Relaxed structures: C2/m BaBiO3(10-1) on Pn-3m Cu2O(110)

1 cell of BaBiO3(10-1) on 2 of Cu2O(110), with [010] along [1-10]; the film is strained by −2.0% and −2.2% in the plane and +1.8% along its normal. The learned potential PET-MAD placed the film on the substrate, for up to three pairs of terminations. DFT then relaxed up to 6 Å on each side of the interface, with the rest of the substrate held and the rest of the film rigid, and the same atoms of each slab alone.

The interface (16 Ba, 16 Bi, 64 Cu and 80 O atoms), relaxed in r2SCAN+rVV10:
176
Lattice="0 5.996 0 -8.4796 0 0 0 0 61.44" pbc="T T F"
Cu -6.662 3.002 6.739
Cu -2.422 3.002 6.739
O -6.235 0.005 7.421
O -1.995 0.005 7.421
O -8.43 3.002 7.391
O -4.191 3.002 7.391
Cu -5.117 1.411 7.55
Cu -0.877 1.411 7.55
Cu -5.115 4.595 7.554
Cu -0.875 4.595 7.554
Cu -7.337 0.005 8.868
Cu -3.097 0.005 8.868
Cu -7.556 2.997 9.054
Cu -3.316 2.997 9.054
O -8.429 0.005 10.368
O -4.189 0.005 10.368
Cu -5.24 1.518 10.411
Cu -1 1.518 10.411
O -6.327 3.004 10.434
O -2.087 3.004 10.434
Cu -5.236 4.486 10.405
Cu -0.996 4.486 10.405
Cu -7.42 0 11.89
Cu -3.18 0 11.89
Cu -7.42 2.998 11.89
Cu -3.18 2.998 11.89
O -6.36 0 13.389
O -2.12 0 13.389
Cu -5.3 1.499 13.389
Cu -1.06 1.499 13.389
O -4.24 2.998 13.389
O 0 2.998 13.389
Cu -5.3 4.497 13.389
Cu -1.06 4.497 13.389
Cu -7.42 0 14.887
Cu -3.18 0 14.887
Cu -7.42 2.998 14.887
Cu -3.18 2.998 14.887
O -4.24 0 16.387
O 0 0 16.387
Cu -5.3 1.499 16.387
Cu -1.06 1.499 16.387
O -6.36 2.998 16.387
O -2.12 2.998 16.387
Cu -5.3 4.497 16.387
Cu -1.06 4.497 16.387
Cu -7.42 0 17.886
Cu -3.18 0 17.886
Cu -7.42 2.998 17.886
Cu -3.18 2.998 17.886
O -6.36 0 19.384
O -2.12 0 19.384
Cu -5.3 1.499 19.384
Cu -1.06 1.499 19.384
O -4.24 2.998 19.384
O 0 2.998 19.384
Cu -5.3 4.497 19.384
Cu -1.06 4.497 19.384
Cu -7.42 0 20.884
Cu -3.18 0 20.884
Cu -7.42 2.998 20.884
Cu -3.18 2.998 20.884
O -4.24 0 22.383
O 0 0 22.383
Cu -5.3 1.499 22.383
Cu -1.06 1.499 22.383
O -6.36 2.998 22.383
O -2.12 2.998 22.383
Cu -5.3 4.497 22.383
Cu -1.06 4.497 22.383
Cu -7.42 0 23.881
Cu -3.18 0 23.881
Cu -7.42 2.998 23.881
Cu -3.18 2.998 23.881
O -6.209 5.888 25.241
Cu -5.199 4.368 25.332
Cu -1.025 4.587 25.324
O -2.107 0.085 25.355
Cu -5.178 1.402 25.357
Cu -1.045 1.595 25.361
O -8.435 3.086 25.404
O -4.127 2.894 25.459
Cu -7.442 0.048 26.571
Cu -3.375 5.839 26.693
Cu -3.173 3.066 27.032
Cu -7.59 2.926 27.054
O -0.233 0.213 27.848
Cu -1.274 4.713 28.113
O -4.577 5.724 28.115
Cu -5.643 1.244 28.23
Cu -1.126 1.82 28.324
O -6.707 2.69 28.617
O -2.236 3.268 28.573
Cu -5.528 4.133 28.587
Cu -3.183 0.341 29.147
Cu -7.587 5.93 29.286
O -1.782 1.047 30.043
O -4.932 3.777 30.436
O -7.097 5.866 31.034
Ba -7.104 2.691 31.543
Bi -4.92 5.599 31.551
Bi -0.897 5.555 31.601
Ba -2.996 2.642 31.691
O -2.898 5.274 32.344
O -0.616 1.168 32.904
O -5.325 1.36 33.179
O -0.28 4.192 33.215
O -5.476 4.33 33.239
O -3.012 2.762 34.341
Bi -5.061 2.726 34.74
Bi -0.799 2.713 34.723
Ba -7.169 5.755 34.711
Ba -2.951 5.701 34.853
O -7.09 2.664 35.236
O -4.72 1.227 36.236
O -4.735 4.136 36.254
O -1.176 1.164 36.407
O -1.167 4.249 36.384
O -7.285 5.638 37.403
Ba -7.21 2.702 37.919
Ba -2.95 2.686 37.874
Bi -5.079 5.692 37.898
Bi -0.839 5.69 37.898
O -2.874 5.722 38.387
O -0.513 1.138 39.408
O -0.498 4.225 39.39
O -5.425 1.251 39.538
O -5.433 4.162 39.562
O -3.063 2.64 40.557
Ba -7.208 5.684 41.029
Bi -5.097 2.692 41.052
Bi -0.857 2.694 41.052
Ba -2.988 5.7 41.073
O -7.131 2.724 41.542
O -4.756 1.227 42.544
O -4.77 4.136 42.563
O -1.211 1.164 42.716
O -1.203 4.249 42.693
O -7.321 5.638 43.712
Ba -7.245 2.702 44.228
Ba -2.986 2.686 44.183
Bi -5.114 5.692 44.206
Bi -0.875 5.69 44.207
O -2.909 5.722 44.696
O -0.548 1.138 45.717
O -0.533 4.225 45.699
O -5.46 1.251 45.847
O -5.469 4.162 45.87
O -3.099 2.64 46.866
Ba -7.243 5.684 47.337
Bi -5.132 2.692 47.361
Bi -0.892 2.694 47.361
Ba -3.023 5.7 47.382
O -7.167 2.724 47.851
O -4.791 1.227 48.853
O -4.806 4.136 48.872
O -1.246 1.164 49.025
O -1.238 4.249 49.001
O -7.383 5.621 50.064
Ba -7.42 2.704 50.493
Ba -2.987 2.718 50.527
Bi -5.166 5.743 50.495
Bi -0.937 5.689 50.533
O -2.984 5.717 50.921
O -5.356 1.703 51.751
O -0.744 4.015 51.898
O -0.641 1.076 52.032
O -5.333 4.63 52.583
O -3.137 2.96 53.34
Bi -5.2 2.759 53.52
Ba -3.035 5.941 53.593
Ba -7.329 5.958 53.803
Bi -0.933 3.09 53.853
O -7.208 2.969 53.957
O -5.07 1.132 54.714
O -1.011 4.936 54.707

The strained slab of C2/m BaBiO3(10-1) alone (16 Ba, 16 Bi and 48 O atoms), relaxed in r2SCAN+rVV10:
80
Lattice="0 5.996 0 -8.4796 0 0 0 0 38.4" pbc="T T F"
O -0.906 1.243 7.128
O -4.971 3.447 7.123
O -7.237 5.42 7.945
Bi -5.034 5.298 7.964
Ba -7.121 2.423 8.069
Ba -2.944 2.441 8.26
Bi -0.777 5.621 8.315
O -2.84 5.397 8.528
O -0.652 3.751 9.228
O -5.308 1.288 9.808
O -5.225 4.348 9.915
O -0.622 0.698 10.079
O -2.98 2.66 10.921
Bi -0.808 2.627 11.339
Bi -5.033 2.685 11.3
Ba -7.029 5.665 11.329
Ba -2.99 5.654 11.301
O -7.068 2.735 11.767
O -4.72 1.221 12.806
O -4.734 4.13 12.825
O -1.176 1.158 12.978
O -1.167 4.244 12.954
O -7.285 5.633 13.974
Ba -2.95 2.681 14.445
Ba -7.21 2.696 14.49
Bi -5.079 5.687 14.468
Bi -0.839 5.685 14.469
O -2.874 5.716 14.958
O -0.512 1.132 15.979
O -0.498 4.219 15.961
O -5.424 1.246 16.109
O -5.433 4.156 16.132
O -3.063 2.635 17.128
Bi -5.096 2.687 17.623
Bi -0.857 2.689 17.623
Ba -7.208 5.679 17.599
Ba -2.987 5.694 17.644
O -7.131 2.718 18.113
O -4.755 1.221 19.115
O -4.77 4.13 19.134
O -1.211 1.158 19.287
O -1.202 4.244 19.263
O -7.32 5.633 20.282
Ba -7.245 2.696 20.799
Ba -2.986 2.681 20.754
Bi -5.114 5.687 20.777
Bi -0.874 5.685 20.777
O -2.909 5.716 21.267
O -0.548 1.132 22.288
O -0.533 4.219 22.269
O -5.46 1.246 22.418
O -5.468 4.156 22.441
O -3.098 2.635 23.437
Bi -5.132 2.687 23.932
Bi -0.892 2.689 23.932
Ba -7.243 5.679 23.908
Ba -3.023 5.694 23.953
O -7.167 2.718 24.421
O -4.791 1.221 25.424
O -4.805 4.13 25.442
O -1.246 1.158 25.595
O -1.238 4.244 25.572
O -7.383 5.615 26.634
Ba -7.419 2.698 27.063
Ba -2.987 2.713 27.098
Bi -5.166 5.737 27.065
Bi -0.937 5.684 27.103
O -2.984 5.712 27.491
O -5.356 1.698 28.322
O -0.744 4.009 28.468
O -0.64 1.071 28.603
O -5.333 4.625 29.153
O -3.137 2.955 29.91
Bi -5.2 2.753 30.091
Ba -3.034 5.935 30.164
Bi -0.932 3.085 30.424
Ba -7.329 5.953 30.374
O -7.208 2.964 30.528
O -5.069 1.127 31.284
O -1.011 4.931 31.278

The interface (16 Ba, 16 Bi, 64 Cu and 80 O atoms), relaxed in r2SCAN+rVV10:
176
Lattice="0 5.996 0 -8.4796 0 0 0 0 61.44" pbc="T T F"
Cu -6.662 3.002 6.659
Cu -2.422 3.002 6.659
O -6.235 0.005 7.341
O -1.995 0.005 7.341
O -8.43 3.002 7.311
O -4.191 3.002 7.311
Cu -5.117 1.411 7.47
Cu -0.877 1.411 7.47
Cu -5.115 4.595 7.474
Cu -0.875 4.595 7.474
Cu -7.337 0.005 8.788
Cu -3.097 0.005 8.788
Cu -7.556 2.997 8.974
Cu -3.316 2.997 8.974
O -8.429 0.005 10.288
O -4.189 0.005 10.288
Cu -5.24 1.518 10.331
Cu -1 1.518 10.331
Cu -5.236 4.486 10.325
Cu -0.996 4.486 10.325
O -6.327 3.004 10.354
O -2.087 3.004 10.354
Cu -7.42 0 11.81
Cu -3.18 0 11.81
Cu -7.42 2.998 11.81
Cu -3.18 2.998 11.81
O -6.36 0 13.309
O -2.12 0 13.309
Cu -5.3 1.499 13.309
Cu -1.06 1.499 13.309
O -4.24 2.998 13.309
O 0 2.998 13.309
Cu -5.3 4.497 13.309
Cu -1.06 4.497 13.309
Cu -7.42 0 14.808
Cu -3.18 0 14.808
Cu -7.42 2.998 14.808
Cu -3.18 2.998 14.808
O -4.24 0 16.307
O 0 0 16.307
Cu -5.3 1.499 16.307
Cu -1.06 1.499 16.307
O -6.36 2.998 16.307
O -2.12 2.998 16.307
Cu -5.3 4.497 16.307
Cu -1.06 4.497 16.307
Cu -7.42 0 17.806
Cu -3.18 0 17.806
Cu -7.42 2.998 17.806
Cu -3.18 2.998 17.806
O -6.36 0 19.305
O -2.12 0 19.305
Cu -5.3 1.499 19.305
Cu -1.06 1.499 19.305
O -4.24 2.998 19.305
O 0 2.998 19.305
Cu -5.3 4.497 19.305
Cu -1.06 4.497 19.305
Cu -7.42 0 20.804
Cu -3.18 0 20.804
Cu -7.42 2.998 20.804
Cu -3.18 2.998 20.804
O -4.24 0 22.302
O 0 0 22.302
Cu -5.3 1.499 22.302
Cu -1.06 1.499 22.302
O -6.36 2.998 22.302
O -2.12 2.998 22.302
Cu -5.3 4.497 22.302
Cu -1.06 4.497 22.302
Cu -7.42 0 23.802
Cu -3.18 0 23.802
Cu -7.42 2.998 23.802
Cu -3.18 2.998 23.802
Cu -5.258 4.474 25.245
O -6.286 5.976 25.228
O -2.109 0.017 25.281
Cu -5.252 1.479 25.261
Cu -1.05 1.533 25.331
O -8.431 3.02 25.341
O -4.22 2.978 25.294
Cu -1.036 4.511 25.307
Cu -7.513 5.994 26.577
Cu -3.302 5.918 26.692
Cu -3.291 3.049 26.87
Cu -7.518 2.99 26.963
O -0.273 0.067 27.885
Cu -1.227 1.684 28.09
Cu -5.514 1.484 28.195
Cu -5.529 4.458 28.236
O -4.448 5.956 28.159
Cu -1.314 4.54 28.317
O -2.42 3.071 28.427
O -6.547 2.966 28.53
Cu -7.406 0.013 29.197
Cu -3.019 0.425 29.24
O -1.58 1.144 30.15
O -0.889 4.245 30.336
O -7.144 0.153 31.03
Ba -7.347 2.906 31.163
Ba -2.854 2.976 31.512
Bi -4.925 5.949 31.578
Bi -0.824 5.854 31.67
O -5.293 4.045 32.288
O -2.852 5.562 32.282
O -0.456 1.481 33.138
O -0.274 4.432 33.248
O -5.192 0.977 33.415
O -2.803 2.901 34.22
Bi -5.004 2.872 34.653
Bi -0.741 2.932 34.698
Ba -7.162 5.929 34.769
Ba -2.864 5.937 34.827
O -7.168 2.813 35.246
O -1.096 1.491 36.2
O -1.082 4.4 36.219
O -4.649 4.514 36.349
O -4.641 1.428 36.372
O -7.011 5.902 37.368
Ba -2.866 2.95 37.839
Ba -7.086 2.966 37.884
Bi -4.977 5.955 37.863
Bi -0.738 5.957 37.863
O -2.942 5.986 38.352
O -5.304 1.402 39.373
O -5.318 4.489 39.355
O -0.392 1.516 39.503
O -0.383 4.426 39.526
O -2.753 2.905 40.522
Bi -4.96 2.959 41.017
Bi -0.72 2.957 41.017
Ba -7.088 5.948 40.993
Ba -2.829 5.964 41.038
O -7.165 2.988 41.507
O -1.061 1.491 42.509
O -1.046 4.4 42.528
O -4.605 1.428 42.681
O -4.614 4.514 42.658
O -6.975 5.902 43.677
Ba -2.831 2.95 44.148
Ba -7.051 2.966 44.193
Bi -4.942 5.955 44.172
Bi -0.702 5.957 44.171
O -2.907 5.986 44.661
O -5.269 1.402 45.682
O -5.283 4.489 45.664
O -0.356 1.516 45.812
O -0.348 4.426 45.835
O -2.718 2.905 46.831
Bi -4.924 2.959 47.326
Bi -0.684 2.957 47.326
Ba -7.053 5.948 47.302
Ba -2.793 5.964 47.347
O -7.129 2.988 47.816
O -1.026 1.491 48.818
O -1.011 4.4 48.837
O -4.57 1.428 48.99
O -4.579 4.514 48.966
O -6.926 0.008 50.044
Ba -2.823 2.979 50.435
Bi -0.671 0.043 50.536
Ba -6.951 2.996 50.514
Bi -4.886 5.976 50.464
O -2.852 5.94 50.905
O -0.572 1.966 51.753
O -5.124 1.496 51.915
O -5.223 4.492 51.923
O -0.505 4.904 52.785
O -2.858 3.108 53.059
O -6.956 2.893 53.545
Ba -2.951 0.001 53.599
Bi -4.871 3.015 53.629
Bi -0.657 3.004 53.584
Ba -6.678 0.034 53.797
O -4.701 1.405 54.794
O -4.779 4.661 54.765

The strained slab of C2/m BaBiO3(10-1) alone (16 Ba, 16 Bi and 48 O atoms), relaxed in r2SCAN+rVV10:
80
Lattice="0 5.996 0 -8.4796 0 0 0 0 38.4" pbc="T T F"
O -0.892 1.518 6.985
O -0.797 4.253 7.033
Ba -7.387 2.892 8.059
Bi -0.736 5.909 8.141
Ba -2.647 2.934 8.231
Bi -4.948 5.934 8.201
O -7.134 0.02 8.334
O -2.756 5.793 8.708
O -5.079 4.02 8.934
O -0.554 1.402 9.888
O -0.447 4.408 9.882
O -5.031 0.954 10.044
O -2.781 2.958 10.921
Bi -4.941 2.852 11.288
Bi -0.737 2.926 11.342
Ba -7.157 5.902 11.268
Ba -2.779 5.92 11.341
O -7.174 2.867 11.742
O -1.05 1.485 12.809
O -1.036 4.394 12.828
O -4.595 1.422 12.981
O -4.604 4.507 12.958
O -6.965 5.896 13.977
Ba -2.82 2.944 14.448
Ba -7.041 2.96 14.493
Bi -4.932 5.949 14.472
Bi -0.692 5.95 14.471
O -2.897 5.98 14.961
O -5.258 1.396 15.982
O -5.273 4.483 15.964
O -0.346 1.509 16.112
O -0.338 4.42 16.135
O -2.708 2.898 17.131
Bi -4.914 2.953 17.626
Bi -0.674 2.95 17.626
Ba -7.042 5.942 17.602
Ba -2.783 5.958 17.647
O -7.119 2.982 18.116
O -1.015 1.485 19.118
O -1.001 4.394 19.137
O -4.56 1.422 19.29
O -4.568 4.507 19.266
O -6.93 5.896 20.286
Ba -2.785 2.944 20.757
Ba -7.005 2.96 20.802
Bi -4.896 5.949 20.78
Bi -0.656 5.95 20.78
O -2.861 5.98 21.27
O -5.223 1.396 22.291
O -5.237 4.483 22.273
O -0.311 1.509 22.421
O -0.302 4.42 22.444
O -2.672 2.898 23.44
Bi -4.878 2.953 23.935
Bi -0.639 2.95 23.935
Ba -7.007 5.942 23.911
Ba -2.748 5.958 23.956
O -7.083 2.982 24.424
O -0.98 1.485 25.427
O -0.965 4.394 25.445
O -4.524 1.422 25.598
O -4.533 4.507 25.575
O -6.88 0.001 26.652
Ba -2.778 2.973 27.044
Bi -0.625 0.037 27.145
Ba -6.905 2.989 27.123
Bi -4.841 5.969 27.072
O -2.806 5.934 27.513
O -0.526 1.959 28.361
O -5.079 1.49 28.524
O -5.177 4.486 28.532
O -0.459 4.897 29.393
O -2.812 3.102 29.667
O -6.911 2.887 30.154
Bi -4.825 3.009 30.238
Bi -0.611 2.997 30.193
Ba -2.905 5.99 30.207
Ba -6.633 0.027 30.406
O -4.655 1.399 31.402
O -4.733 4.654 31.373
